Relaxed structures from a DFT study of interstitial O at the (112)[1-10] symmetric tilt grain boundary in θ-CuAl2

They can include metastable forms and reference structures, such as a clean host or a free molecule. Learned potentials proposed many of the starting structures, and made any amorphous part.

A periodic cell (Al92Cu46O), relaxed in r2SCAN with the first 26 atoms held:
139
Lattice="8.4873 4.8752 0 0 9.7504 0 0 0 24.1337" pbc="T T T"
Cu 2.206 10.492 0.028
Al 5.259 6.214 0.235
Cu 5.397 8.657 0.212
Al 5.373 11.349 0.301
Al 1.018 3.475 0.866
Al 1.043 8.431 1.056
Cu 7.33 7.245 1.544
Cu 3.241 7.186 1.645
Cu 7.439 12.091 1.563
Cu 3.236 2.311 1.651
Al 3.938 4.649 1.85
Al 6.684 4.675 1.794
Al 3.839 9.618 1.832
Al 6.823 9.653 1.849
Cu 1.075 7.252 22.241
Cu 5.279 7.357 22.188
Al 4.603 9.841 22.171
Cu 5.276 12.266 22.185
Cu 1.073 2.346 22.286
Al 7.438 8.477 22.813
Al 7.352 13.242 23.09
Al 3.236 3.047 23.456
Al 3.141 7.976 23.458
Al 8.261 5.855 23.911
Al 8.46 10.733 23.936
Cu 2.489 5.522 24.067
Al 1.087 1.11 2.405
Al 1.132 5.879 2.393
Al 5.323 7.299 3.083
Al 5.342 12.13 3.072
Cu 7.452 6.046 3.733
Al 2.42 3.539 3.821
Cu 3.231 6.011 3.813
Al 2.438 8.411 3.825
Al 8.252 8.431 3.78
Cu 3.219 10.898 3.828
Cu 7.486 10.935 3.791
Al 8.257 13.331 3.762
Al 5.348 4.74 4.445
Al 5.343 9.619 4.461
Al 1.094 1.231 5.213
Al 1.112 6.106 5.215
Cu 7.467 4.846 5.825
Al 6.699 7.281 5.844
Cu 7.465 9.727 5.849
Al 3.991 2.383 5.895
Cu 3.221 4.82 5.896
Al 3.985 7.26 5.904
Cu 3.228 9.695 5.896
Al 6.696 12.172 5.857
Al 1.101 3.58 6.526
Al 1.104 8.462 6.522
Al 5.352 4.912 7.252
Al 5.337 9.779 7.292
Al 8.264 6.151 7.881
Cu 7.471 8.525 7.91
Al 8.276 11.018 7.901
Cu 7.497 13.415 7.934
Cu 3.231 3.639 7.982
Al 2.443 6.07 7.993
Cu 3.199 8.496 7.999
Al 2.453 10.976 7.959
Al 5.333 7.252 8.596
Al 5.349 12.134 8.597
Al 1.078 3.731 9.322
Al 1.093 8.587 9.34
Al 6.635 4.985 9.767
Al 6.752 9.882 9.808
Al 3.995 9.707 9.991
Cu 3.231 2.385 10.091
Al 3.874 4.811 10.094
Cu 3.205 7.262 10.126
Cu 7.4 7.396 10.108
Cu 7.386 12.262 10.146
Al 1.008 6.146 10.808
O 0.951 9.678 10.794
Al 1.168 1.646 11.15
Al 5.371 6.676 11.387
Al 5.29 11.607 11.379
Al 0.007 8.665 11.941
Al 8.36 8.788 11.889
Cu 5.859 9.137 11.932
Cu 6.11 4.24 12.031
Cu 3.092 5.96 12.279
Al 3.252 8.393 12.328
Al 3.163 3.293 12.361
Al 7.407 11.07 13.127
Al 7.37 6.151 13.283
Cu 1.034 2.482 13.573
Cu 1.139 7.383 13.626
Cu 5.234 7.445 13.724
Cu 5.244 12.336 13.722
Al 1.596 4.945 13.854
Al 4.557 9.985 13.942
Al 4.572 5.021 13.977
Al 1.823 9.907 13.952
Al 7.354 8.682 14.516
Al 7.387 13.474 14.53
Al 3.138 2.49 15.144
Al 3.159 7.319 15.183
Cu 1.011 3.67 15.85
Al 0.235 1.277 15.875
Cu 5.261 3.713 15.929
Al 0.253 6.168 15.86
Al 6.037 6.214 15.925
Cu 1.028 8.556 15.857
Cu 5.253 8.614 15.908
Al 6.07 11.084 15.912
Al 3.13 4.995 16.543
Al 3.134 9.881 16.55
Al 7.379 8.519 17.308
Al 7.387 13.385 17.325
Al 1.786 2.454 17.942
Cu 1.019 4.892 17.934
Cu 1.016 9.768 17.942
Cu 5.253 4.927 17.986
Al 1.781 7.332 17.952
Al 4.482 7.371 17.985
Cu 5.259 9.81 17.99
Al 4.48 12.24 17.986
Al 7.386 6.177 18.602
Al 7.39 11.043 18.608
Al 3.135 4.842 19.379
Al 3.134 9.722 19.376
Cu 1.006 1.23 20.025
Al 0.205 3.604 19.996
Cu 1.005 6.1 20.019
Al 0.221 8.486 20.016
Al 6.043 3.675 20.061
Cu 5.264 6.142 20.06
Al 6.032 8.558 20.074
Cu 5.263 11.007 20.075
Al 3.129 2.496 20.697
Al 3.132 7.379 20.69
Al 7.384 5.939 21.385
Al 7.397 10.924 21.406
Al 1.724 4.744 21.916
Al 1.76 9.654 21.926
Al 4.544 4.926 22.084

A periodic cell (Al92Cu46O), relaxed in r2SCAN with the first 26 atoms held:
139
Lattice="8.4873 4.8752 0 0 9.7504 0 0 0 24.1337" pbc="T T T"
Cu 2.206 10.492 0.028
Al 5.259 6.214 0.235
Cu 5.397 8.657 0.212
Al 5.373 11.349 0.301
Al 1.018 3.475 0.866
Al 1.043 8.431 1.056
Cu 7.33 7.245 1.544
Cu 3.241 7.186 1.645
Cu 7.439 12.091 1.563
Cu 3.236 2.311 1.651
Al 3.938 4.649 1.85
Al 6.684 4.675 1.794
Al 3.839 9.618 1.832
Al 6.823 9.653 1.849
Cu 1.075 7.252 22.241
Cu 5.279 7.357 22.188
Al 4.603 9.841 22.171
Cu 5.276 12.266 22.185
Cu 1.073 2.346 22.286
Al 7.438 8.477 22.813
Al 7.352 13.242 23.09
Al 3.236 3.047 23.456
Al 3.141 7.976 23.458
Al 8.261 5.855 23.911
Al 8.46 10.733 23.936
Cu 2.489 5.522 24.067
Al 1.089 1.106 2.407
Al 1.132 5.882 2.391
Al 5.32 7.3 3.082
Al 5.346 12.133 3.071
Cu 7.449 6.047 3.735
Al 2.423 3.541 3.827
Cu 3.23 6.01 3.808
Al 2.44 8.412 3.824
Al 8.254 8.431 3.78
Cu 3.224 10.902 3.833
Cu 7.493 10.938 3.788
Al 8.257 13.334 3.762
Al 5.345 4.741 4.452
Al 5.35 9.62 4.454
Al 1.096 1.239 5.21
Al 1.117 6.104 5.218
Cu 7.473 4.859 5.824
Cu 7.466 9.721 5.845
Al 3.99 2.395 5.91
Cu 3.229 4.816 5.9
Al 3.991 7.257 5.893
Al 6.705 7.293 5.852
Cu 3.228 9.706 5.896
Al 6.695 12.167 5.85
Al 1.106 3.591 6.531
Al 1.11 8.458 6.519
Al 5.346 4.912 7.267
Al 5.351 9.792 7.279
Al 8.278 6.136 7.894
Cu 7.501 8.544 7.936
Al 8.277 11.043 7.879
Cu 7.48 13.413 7.9
Cu 3.203 3.651 8.023
Al 2.461 6.101 7.97
Cu 3.236 8.504 7.976
Al 2.451 10.956 7.989
Al 5.354 7.249 8.589
Al 5.343 12.153 8.593
Al 1.1 8.687 9.32
Al 1.096 3.648 9.359
Al 6.704 4.976 9.797
Al 6.69 9.899 9.775
Al 3.937 9.735 10.016
Cu 3.221 2.375 10.123
Al 3.957 4.802 10.117
Cu 3.238 7.268 10.104
Cu 7.425 7.324 10.078
Cu 7.416 12.315 10.129
O 0.813 4.762 10.77
Al 1.139 1.368 11.024
Al 1.105 6.483 11.059
Al 5.407 6.746 11.365
Al 5.318 11.64 11.369
Al 8.33 8.651 11.933
Al 0.042 8.845 11.863
Cu 6.091 4.258 12.043
Cu 5.901 9.21 11.972
Al 3.208 8.441 12.276
Al 3.141 3.279 12.382
Cu 3.21 6.009 12.352
Al 7.399 6.17 13.246
Al 7.356 11.052 13.224
Cu 1.085 7.345 13.539
Cu 1.04 2.543 13.639
Cu 5.215 7.455 13.703
Cu 5.234 12.325 13.726
Al 1.738 9.934 13.835
Al 1.718 4.962 13.965
Al 4.625 5.005 14.006
Al 4.487 9.982 13.956
Al 7.353 8.651 14.544
Al 7.365 13.507 14.501
Al 3.136 7.322 15.128
Al 3.136 2.484 15.164
Cu 1.026 8.556 15.794
Al 0.24 1.283 15.85
Cu 1.002 3.678 15.896
Cu 5.267 3.705 15.945
Al 0.238 6.171 15.878
Al 6.051 6.22 15.933
Cu 5.231 8.603 15.903
Al 6.047 11.071 15.914
Al 3.121 9.871 16.534
Al 3.133 5.01 16.553
Al 7.363 8.516 17.33
Al 7.393 13.385 17.302
Al 1.772 7.337 17.93
Cu 1.009 9.766 17.911
Al 1.786 2.45 17.955
Cu 1.017 4.895 17.956
Cu 5.256 4.926 17.992
Al 4.475 7.367 17.986
Cu 5.248 9.806 17.987
Al 4.477 12.238 17.994
Al 7.384 6.172 18.601
Al 7.385 11.047 18.608
Al 3.139 4.845 19.39
Al 3.125 9.719 19.362
Cu 1.003 1.22 20.018
Al 0.207 3.599 20.009
Cu 1.006 6.109 20.022
Al 0.217 8.489 19.999
Al 6.043 3.673 20.064
Cu 5.261 6.143 20.062
Al 6.031 8.556 20.07
Cu 5.263 11.002 20.075
Al 3.126 2.49 20.695
Al 3.131 7.385 20.691
Al 7.385 5.937 21.383
Al 7.396 10.927 21.408
Al 1.729 4.745 21.915
Al 1.753 9.653 21.927
Al 4.542 4.926 22.084

A periodic cell (Al92Cu46O), relaxed in r2SCAN with the first 26 atoms held:
139
Lattice="8.4873 4.8752 0 0 9.7504 0 0 0 24.1337" pbc="T T T"
Cu 2.206 10.492 0.028
Al 5.259 6.214 0.235
Cu 5.397 8.657 0.212
Al 5.373 11.349 0.301
Al 1.018 3.475 0.866
Al 1.043 8.431 1.056
Cu 7.33 7.245 1.544
Cu 3.241 7.186 1.645
Cu 7.439 12.091 1.563
Cu 3.236 2.311 1.651
Al 3.938 4.649 1.85
Al 6.684 4.675 1.794
Al 3.839 9.618 1.832
Al 6.823 9.653 1.849
Cu 1.075 7.252 22.241
Cu 5.279 7.357 22.188
Al 4.603 9.841 22.171
Cu 5.276 12.266 22.185
Cu 1.073 2.346 22.286
Al 7.438 8.477 22.813
Al 7.352 13.242 23.09
Al 3.236 3.047 23.456
Al 3.141 7.976 23.458
Al 8.261 5.855 23.911
Al 8.46 10.733 23.936
Cu 2.489 5.522 24.067
Al 1.083 1.11 2.402
Al 1.129 5.879 2.389
Al 5.322 7.286 3.084
Al 5.346 12.121 3.074
Cu 7.452 6.032 3.74
Al 2.422 3.525 3.819
Cu 3.227 5.996 3.81
Al 2.439 8.396 3.821
Al 8.253 8.418 3.779
Cu 3.22 10.887 3.827
Cu 7.491 10.922 3.796
Al 8.255 13.321 3.764
Al 5.349 4.726 4.456
Al 5.353 9.604 4.456
Al 1.097 1.206 5.209
Al 1.117 6.078 5.217
Cu 7.473 4.83 5.838
Al 3.997 2.361 5.888
Cu 3.23 4.789 5.898
Al 4.002 7.229 5.879
Al 6.713 7.263 5.857
Cu 3.236 9.674 5.888
Cu 7.469 9.698 5.861
Al 6.697 12.152 5.856
Al 1.101 3.542 6.505
Al 1.104 8.428 6.505
Al 5.358 4.883 7.283
Al 5.359 9.747 7.299
Al 8.281 6.114 7.921
Cu 7.483 8.482 7.939
Al 8.283 10.998 7.887
Cu 7.485 13.384 7.931
Cu 3.234 3.579 7.986
Al 2.474 6.036 7.977
Cu 3.235 8.444 7.95
Al 2.468 10.917 7.971
Al 5.37 7.207 8.625
Al 5.37 12.097 8.601
Al 1.103 3.635 9.277
Al 1.12 8.691 9.29
Al 6.761 4.979 9.855
Al 6.818 9.859 9.851
Al 3.962 4.719 10.049
Al 4.023 9.65 9.955
Cu 3.23 2.297 10.109
Cu 3.222 7.258 10.101
Cu 7.415 7.38 10.233
Cu 7.403 12.276 10.187
Al 1.026 6.137 10.506
Al 1.096 1.334 10.893
Al 5.292 6.646 11.407
Al 5.287 11.562 11.381
Al 0.218 3.937 11.848
Al 0.199 8.701 11.828
Cu 6.208 9.013 12.031
Cu 6.256 4.163 12.077
Cu 2.938 5.737 12.094
Al 3.107 3.182 12.384
Al 3.172 8.146 12.362
Al 7.485 6.248 12.992
O 3.168 9.792 13.045
Al 7.466 11.133 12.992
Cu 1.044 2.584 13.709
Cu 1.12 7.36 13.663
Cu 5.288 7.433 13.739
Cu 5.258 12.362 13.723
Al 1.573 9.965 13.81
Al 4.763 9.979 13.822
Al 4.601 5.045 13.862
Al 1.75 4.99 14.019
Al 7.384 8.714 14.476
Al 7.386 13.576 14.467
Al 3.149 2.537 15.19
Al 3.166 7.323 15.224
Cu 1.038 8.613 15.82
Al 0.227 1.326 15.88
Cu 0.974 3.718 15.914
Cu 5.274 3.773 15.901
Al 0.212 6.223 15.871
Al 6.038 6.239 15.892
Cu 5.233 8.657 15.877
Al 6.028 11.124 15.9
Al 3.128 9.943 16.534
Al 3.136 5.009 16.558
Al 7.347 8.551 17.309
Al 7.389 13.421 17.291
Al 1.769 7.366 17.94
Cu 1.008 9.795 17.931
Al 1.782 2.478 17.958
Cu 1.008 4.931 17.955
Cu 5.256 4.954 17.979
Al 4.491 7.397 17.964
Cu 5.253 9.839 17.982
Al 4.493 12.272 17.971
Al 7.381 6.2 18.598
Al 7.379 11.079 18.607
Al 3.135 4.858 19.383
Al 3.127 9.738 19.357
Cu 1 1.241 20.026
Al 0.196 3.617 20.004
Cu 1.003 6.121 20.022
Al 0.215 8.506 20.006
Al 6.038 3.688 20.054
Cu 5.256 6.159 20.054
Al 6.025 8.575 20.067
Cu 5.257 11.02 20.076
Al 3.126 2.504 20.697
Al 3.131 7.401 20.686
Al 7.378 5.942 21.383
Al 7.394 10.929 21.406
Al 1.726 4.748 21.913
Al 1.759 9.657 21.925
Al 4.541 4.928 22.077

A periodic cell (Al92Cu46O), relaxed in r2SCAN with the first 26 atoms held:
139
Lattice="8.4873 4.8752 0 0 9.7504 0 0 0 24.1337" pbc="T T T"
Cu 2.206 10.492 0.028
Al 5.259 6.214 0.235
Cu 5.397 8.657 0.212
Al 5.373 11.349 0.301
Al 1.018 3.475 0.866
Al 1.043 8.431 1.056
Cu 7.33 7.245 1.544
Cu 3.241 7.186 1.645
Cu 7.439 12.091 1.563
Cu 3.236 2.311 1.651
Al 3.938 4.649 1.85
Al 6.684 4.675 1.794
Al 3.839 9.618 1.832
Al 6.823 9.653 1.849
Cu 1.075 7.252 22.241
Cu 5.279 7.357 22.188
Al 4.603 9.841 22.171
Cu 5.276 12.266 22.185
Cu 1.073 2.346 22.286
Al 7.438 8.477 22.813
Al 7.352 13.242 23.09
Al 3.236 3.047 23.456
Al 3.141 7.976 23.458
Al 8.261 5.855 23.911
Al 8.46 10.733 23.936
Cu 2.489 5.522 24.067
Al 1.077 1.108 2.402
Al 1.125 5.878 2.389
Al 5.318 7.288 3.083
Al 5.339 12.123 3.074
Cu 7.442 6.032 3.741
Al 2.409 3.531 3.811
Cu 3.219 6.001 3.81
Al 2.424 8.401 3.814
Al 8.241 8.42 3.778
Cu 3.207 10.893 3.823
Cu 7.481 10.927 3.792
Al 8.243 13.322 3.771
Al 5.339 4.724 4.457
Al 5.333 9.609 4.451
Al 1.075 1.209 5.208
Al 1.099 6.088 5.214
Cu 7.452 4.833 5.849
Al 6.689 7.263 5.847
Cu 7.444 9.699 5.847
Al 3.985 2.37 5.88
Cu 3.212 4.798 5.889
Al 3.986 7.247 5.878
Cu 3.207 9.684 5.882
Al 6.679 12.154 5.859
Al 1.069 3.551 6.491
Al 1.076 8.431 6.51
Al 5.333 4.9 7.284
Al 5.322 9.765 7.288
Al 2.447 6.063 7.945
Al 8.215 6.112 7.949
Cu 7.439 8.484 7.925
Al 2.399 10.949 7.929
Al 8.251 10.992 7.87
Cu 3.191 3.593 7.961
Cu 3.201 8.465 7.954
Cu 7.448 13.368 7.956
Al 5.326 12.123 8.624
Al 5.328 7.23 8.652
Al 1.041 3.588 9.268
Al 1.078 8.722 9.278
Al 6.719 9.867 9.793
Al 6.704 4.935 9.867
Al 3.835 4.763 10.016
Al 3.812 9.725 9.956
Cu 3.174 2.358 10.098
Cu 3.207 7.271 10.118
Cu 7.356 7.377 10.235
Cu 7.383 12.253 10.283
Al 1.02 6.107 10.407
Al 1.108 1.395 11.034
Al 5.18 11.529 11.392
Al 5.277 6.428 11.48
Cu 5.463 8.878 11.595
Al 0.345 8.761 11.846
Al 0.168 3.914 11.854
Cu 2.837 5.801 12.123
Cu 6.381 4.103 12.154
Al 3.063 3.253 12.369
Al 3.176 8.248 12.39
Al 7.496 11.466 12.802
O 7.621 9.711 13.021
Al 7.495 6.189 13.118
Cu 1.094 2.506 13.681
Cu 1.183 7.393 13.717
Cu 5.306 7.442 13.722
Cu 5.26 12.298 13.713
Al 4.565 9.943 13.844
Al 4.632 5.016 13.85
Al 1.858 9.939 13.91
Al 1.868 5.009 14.122
Al 7.425 8.655 14.494
Al 7.434 13.547 14.537
Al 3.178 2.496 15.162
Al 3.218 7.362 15.226
Al 0.257 1.296 15.864
Cu 1.002 3.691 15.902
Cu 5.287 3.737 15.897
Al 0.25 6.227 15.929
Al 6.057 6.207 15.883
Cu 1.074 8.605 15.874
Cu 5.321 8.65 15.858
Al 6.07 11.104 15.899
Al 3.171 5.003 16.581
Al 3.176 9.898 16.554
Al 7.396 8.545 17.318
Al 7.407 13.412 17.314
Cu 1.032 9.797 17.947
Al 1.813 2.469 17.96
Cu 1.05 4.912 17.97
Cu 5.277 4.939 17.975
Al 1.81 7.355 17.965
Al 4.525 7.387 17.953
Cu 5.28 9.819 17.982
Al 4.511 12.248 17.969
Al 7.397 6.194 18.601
Al 7.404 11.058 18.61
Al 3.156 4.854 19.398
Al 3.154 9.737 19.369
Cu 1.017 1.237 20.029
Al 0.212 3.612 20.006
Cu 1.017 6.119 20.033
Al 0.224 8.5 20.01
Al 6.045 3.683 20.059
Cu 5.268 6.153 20.053
Al 6.042 8.567 20.073
Cu 5.273 11.013 20.075
Al 3.137 2.499 20.7
Al 3.142 7.394 20.69
Al 7.386 5.941 21.379
Al 7.4 10.925 21.407
Al 1.729 4.747 21.92
Al 1.75 9.656 21.934
Al 4.548 4.928 22.081

A periodic cell (Al92Cu46O), relaxed in r2SCAN with the first 26 atoms held:
139
Lattice="8.4873 4.8752 0 0 9.7504 0 0 0 24.1337" pbc="T T T"
Cu 2.206 10.492 0.028
Al 5.259 6.214 0.235
Cu 5.397 8.657 0.212
Al 5.373 11.349 0.301
Al 1.018 3.475 0.866
Al 1.043 8.431 1.056
Cu 7.33 7.245 1.544
Cu 3.241 7.186 1.645
Cu 7.439 12.091 1.563
Cu 3.236 2.311 1.651
Al 3.938 4.649 1.85
Al 6.684 4.675 1.794
Al 3.839 9.618 1.832
Al 6.823 9.653 1.849
Cu 1.075 7.252 22.241
Cu 5.279 7.357 22.188
Al 4.603 9.841 22.171
Cu 5.276 12.266 22.185
Cu 1.073 2.346 22.286
Al 7.438 8.477 22.813
Al 7.352 13.242 23.09
Al 3.236 3.047 23.456
Al 3.141 7.976 23.458
Al 8.261 5.855 23.911
Al 8.46 10.733 23.936
Cu 2.489 5.522 24.067
Al 1.085 1.109 2.406
Al 1.129 5.883 2.394
Al 5.322 7.301 3.086
Al 5.342 12.131 3.072
Cu 7.449 6.046 3.741
Al 2.42 3.542 3.824
Cu 3.231 6.012 3.813
Al 2.436 8.414 3.824
Al 8.252 8.435 3.781
Cu 3.216 10.902 3.832
Cu 7.486 10.937 3.793
Al 8.254 13.335 3.771
Al 5.348 4.737 4.458
Al 5.345 9.621 4.463
Al 1.09 1.238 5.217
Al 1.112 6.11 5.216
Cu 7.469 4.857 5.843
Al 3.995 2.392 5.897
Cu 3.227 4.825 5.903
Al 3.992 7.267 5.894
Al 6.707 7.294 5.855
Cu 3.22 9.708 5.901
Cu 7.466 9.73 5.857
Al 6.7 12.175 5.866
Al 1.098 3.585 6.523
Al 1.095 8.453 6.526
Al 5.353 4.925 7.287
Al 5.344 9.806 7.295
Al 8.262 6.152 7.923
Cu 7.475 8.542 7.934
Al 8.277 11.041 7.914
Cu 7.477 13.415 7.947
Cu 3.223 3.642 7.989
Al 2.449 6.089 7.983
Cu 3.216 8.506 7.974
Al 2.437 10.974 7.983
Al 5.342 7.267 8.601
Al 5.355 12.152 8.618
Al 1.086 3.745 9.318
Al 1.093 8.712 9.329
Al 6.714 4.999 9.843
Al 6.754 9.919 9.826
Al 3.952 9.734 9.994
Cu 3.207 2.393 10.097
Al 3.885 4.818 10.089
Cu 3.196 7.299 10.098
Cu 7.401 7.404 10.138
Cu 7.413 12.319 10.235
Al 1.039 6.185 10.748
Al 1.129 1.429 10.993
Al 5.342 6.688 11.38
Al 5.239 11.645 11.381
Al 8.482 8.791 11.846
Al 0.176 8.858 11.877
Cu 5.954 9.153 11.963
Cu 6.246 4.23 12.115
Cu 3.073 6.01 12.245
Al 3.096 3.313 12.34
Al 3.209 8.447 12.271
Al 7.464 11.209 12.865
Al 7.42 6.288 13.139
Cu 1.062 2.576 13.588
Cu 1.124 7.445 13.618
Cu 5.195 7.486 13.678
Cu 5.255 12.371 13.716
Al 1.855 9.979 13.838
Al 1.613 5.02 13.868
Al 4.516 5.02 13.917
Al 4.56 10.016 13.9
Al 7.332 8.887 14.418
Al 7.381 13.538 14.538
O 7.385 5.703 14.986
Al 3.126 2.517 15.131
Al 3.155 7.342 15.153
Al 0.452 1.32 15.85
Cu 0.969 3.722 15.84
Cu 1.071 8.567 15.829
Cu 5.215 3.705 15.924
Al 0.233 6.211 15.862
Al 5.857 6.227 15.904
Cu 5.268 8.63 15.87
Al 6.053 11.102 15.907
Al 3.116 5.02 16.534
Al 3.147 9.904 16.531
Al 7.369 8.529 17.291
Al 7.385 13.339 17.344
Cu 1.017 4.903 17.938
Al 1.764 7.344 17.949
Cu 0.993 9.784 17.914
Al 1.8 2.487 17.964
Cu 5.271 4.938 17.968
Al 4.461 7.394 17.999
Cu 5.252 9.809 17.982
Al 4.484 12.243 17.996
Al 7.383 6.194 18.596
Al 7.385 11.018 18.615
Al 3.142 4.846 19.373
Al 3.123 9.724 19.358
Cu 1.005 1.227 20.017
Al 0.205 3.606 19.995
Cu 1.006 6.104 20.023
Al 0.22 8.493 20.007
Al 6.038 3.677 20.056
Cu 5.261 6.142 20.055
Al 6.029 8.555 20.064
Cu 5.26 11.002 20.079
Al 3.13 2.494 20.696
Al 3.129 7.381 20.69
Al 7.384 5.94 21.378
Al 7.395 10.925 21.407
Al 1.725 4.745 21.916
Al 1.755 9.654 21.925
Al 4.543 4.926 22.081

A periodic cell (Al92Cu46O), relaxed in r2SCAN with the first 26 atoms held:
139
Lattice="8.4873 4.8752 0 0 9.7504 0 0 0 24.1337" pbc="T T T"
Cu 2.206 10.492 0.028
Al 5.259 6.214 0.235
Cu 5.397 8.657 0.212
Al 5.373 11.349 0.301
Al 1.018 3.475 0.866
Al 1.043 8.431 1.056
Cu 7.33 7.245 1.544
Cu 3.241 7.186 1.645
Cu 7.439 12.091 1.563
Cu 3.236 2.311 1.651
Al 3.938 4.649 1.85
Al 6.684 4.675 1.794
Al 3.839 9.618 1.832
Al 6.823 9.653 1.849
Cu 1.075 7.252 22.241
Cu 5.279 7.357 22.188
Al 4.603 9.841 22.171
Cu 5.276 12.266 22.185
Cu 1.073 2.346 22.286
Al 7.438 8.477 22.813
Al 7.352 13.242 23.09
Al 3.236 3.047 23.456
Al 3.141 7.976 23.458
Al 8.261 5.855 23.911
Al 8.46 10.733 23.936
Cu 2.489 5.522 24.067
Al 1.088 1.111 2.407
Al 1.131 5.88 2.393
Al 5.32 7.299 3.083
Al 5.347 12.133 3.076
Cu 7.451 6.049 3.738
Al 2.422 3.542 3.825
Cu 3.228 6.011 3.815
Al 2.441 8.413 3.827
Al 8.254 8.434 3.788
Cu 3.226 10.903 3.832
Cu 7.491 10.934 3.797
Al 8.258 13.335 3.764
Al 5.348 4.743 4.457
Al 5.355 9.615 4.465
Al 1.098 1.239 5.211
Al 1.115 6.108 5.225
Cu 7.475 4.86 5.834
Al 4.002 2.395 5.897
Cu 3.225 4.824 5.907
Al 4.002 7.262 5.893
Al 6.717 7.293 5.866
Cu 3.237 9.708 5.899
Cu 7.473 9.727 5.868
Al 6.705 12.178 5.859
Al 1.1 3.574 6.536
Al 1.107 8.461 6.512
Al 5.355 4.933 7.281
Al 5.36 9.798 7.309
Al 8.273 6.155 7.926
Al 8.276 11.041 7.916
Cu 7.482 13.428 7.928
Cu 3.223 3.638 7.993
Al 2.453 6.088 7.991
Cu 3.233 8.504 7.97
Cu 7.487 8.531 7.959
Al 2.455 10.97 7.975
Al 5.368 7.264 8.619
Al 5.356 12.153 8.605
Al 1.095 3.711 9.348
Al 1.106 8.745 9.292
Al 6.723 5.014 9.84
Al 6.768 9.902 9.847
Al 3.958 9.724 10.014
Cu 3.223 2.378 10.103
Al 3.916 4.805 10.076
Cu 3.215 7.302 10.09
Cu 7.432 7.405 10.227
Cu 7.409 12.323 10.163
Al 1.04 6.204 10.674
Al 1.158 1.411 11.025
Al 5.314 6.731 11.373
Al 5.284 11.61 11.385
Al 0.209 8.775 11.82
Al 0.047 4.005 11.905
Cu 6.261 4.164 12.065
Cu 6.038 9.188 12.05
Cu 3.071 5.966 12.201
Al 3.11 3.292 12.341
Al 3.191 8.415 12.284
Al 7.464 6.286 12.938
Al 7.446 11.207 13.085
Cu 1.036 2.593 13.644
Cu 1.182 7.386 13.567
Cu 5.262 7.501 13.711
Cu 5.205 12.371 13.693
Al 1.743 9.978 13.823
Al 4.653 5.066 13.869
Al 4.452 9.996 13.896
Al 1.814 4.978 13.962
Al 7.381 13.729 14.432
Al 7.36 8.69 14.541
O 7.381 10.594 14.954
Al 3.145 2.508 15.147
Al 3.156 7.346 15.152
Al 0.229 1.31 15.845
Cu 1.005 8.604 15.787
Cu 1.036 3.67 15.892
Cu 5.286 3.746 15.886
Al 0.432 6.212 15.859
Al 6.039 6.231 15.903
Cu 5.206 8.602 15.902
Al 5.868 11.101 15.902
Al 3.151 5.02 16.543
Al 3.115 9.896 16.529
Al 7.364 8.467 17.344
Al 7.393 13.396 17.281
Cu 0.995 4.916 17.93
Cu 1.013 9.773 17.919
Al 1.774 2.457 17.96
Cu 5.252 4.924 17.976
Al 1.798 7.367 17.958
Al 4.494 7.371 17.988
Cu 5.269 9.821 17.974
Al 4.462 12.267 18.001
Al 7.384 6.146 18.604
Al 7.383 11.064 18.6
Al 3.13 4.846 19.376
Al 3.134 9.724 19.359
Cu 1.004 1.224 20.023
Al 0.206 3.606 20
Cu 1.005 6.106 20.015
Al 0.219 8.49 19.997
Al 6.039 3.671 20.052
Cu 5.262 6.14 20.06
Al 6.028 8.56 20.067
Cu 5.261 11.005 20.072
Al 3.124 2.49 20.696
Al 3.134 7.383 20.69
Al 7.383 5.933 21.384
Al 7.396 10.927 21.401
Al 1.726 4.746 21.913
Al 1.753 9.654 21.928
Al 4.544 4.926 22.083
